Relaxed structures from a DFT study of a free-standing (211) film of 3 cation layers cut from antipolar orthorhombic (Pbca) HfO2; indexed on a 10.0 × 5.2 × 5.0 Å cell, bare

They can include metastable forms, forms that only their symmetry keeps from distorting, and reference structures, such as a clean host or a free molecule. Many lattices were held, and may come from another functional. Learned potentials proposed many of the starting structures, and made any amorphous part.

A film (24 Hf and 48 O atoms), relaxed in r2SCAN+rVV10:
72
Lattice="7.2538 0 0 0.2457 12.3323 0 0 0 22.2" pbc="T T F"
O 5.138 8.303 6.993
O 4.211 3.329 7.203
O 3.232 6.142 7.243
O 2.366 9.568 7.212
O 6.986 0.166 7.391
O 6.923 5.889 7.419
O 3.539 12.255 7.504
O 1.371 3.19 7.872
O 6.99 10.041 7.939
Hf 4.894 5.063 7.971
Hf 1.567 11.174 8.016
Hf 6.71 7.935 8.124
Hf 3.492 8.21 8.1
Hf 3.225 1.885 8.173
Hf 1.565 5.304 8.154
Hf 5.469 11.42 8.242
Hf 7.079 1.923 8.459
O 1.528 7.368 8.718
O 5.101 1.17 8.772
O 1.488 0.869 9.064
O 6.076 3.757 9.103
O 5.22 6.9 9.126
O 4.306 9.977 9.105
O 3.279 4.819 9.364
O 1.612 10.552 9.924
O 0.73 5.413 10.092
O 3.364 2.264 10.242
O 6.982 8.382 10.215
O 6.175 11.602 10.162
O 3.374 8.024 10.402
O 6.985 1.896 10.545
Hf 1.476 7.243 10.869
O 3.544 12.169 10.888
Hf 4.998 1.018 10.955
Hf 6.808 4.037 11.022
Hf 3.395 10.107 11.02
Hf 1.66 1.123 11.178
Hf 3.471 4.141 11.245
Hf 5.32 7.385 11.18
O 5.17 5.323 11.313
Hf 7.239 10.248 11.331
O 1.484 3.264 11.656
O 5.341 9.468 11.798
O 5.104 2.895 11.958
O 2.539 5.89 12.037
O 1.733 9.11 11.985
O 0.731 12.079 12.108
O 7.102 6.939 12.276
O 5.19 0.34 12.836
O 2.392 1.403 13.097
O 6.98 4.29 13.136
O 4.41 7.514 13.095
O 3.495 10.591 13.074
O 3.367 3.99 13.428
O 7.187 10.123 13.482
Hf 1.389 3.236 13.741
Hf 5.243 3.274 14.027
Hf 3.245 6.072 13.957
Hf 7.149 12.188 14.046
Hf 5.223 9.282 14.1
Hf 2.005 9.557 14.076
Hf 3.574 0.096 14.229
Hf 7.147 6.318 14.184
O 7.097 1.969 14.328
O 1.725 7.451 14.26
O 5.176 5.236 14.696
O 1.482 4.994 14.809
O 1.791 11.603 14.78
O 4.257 1.83 14.997
O 6.349 7.924 14.988
O 5.483 11.35 14.957
O 3.577 9.189 15.207
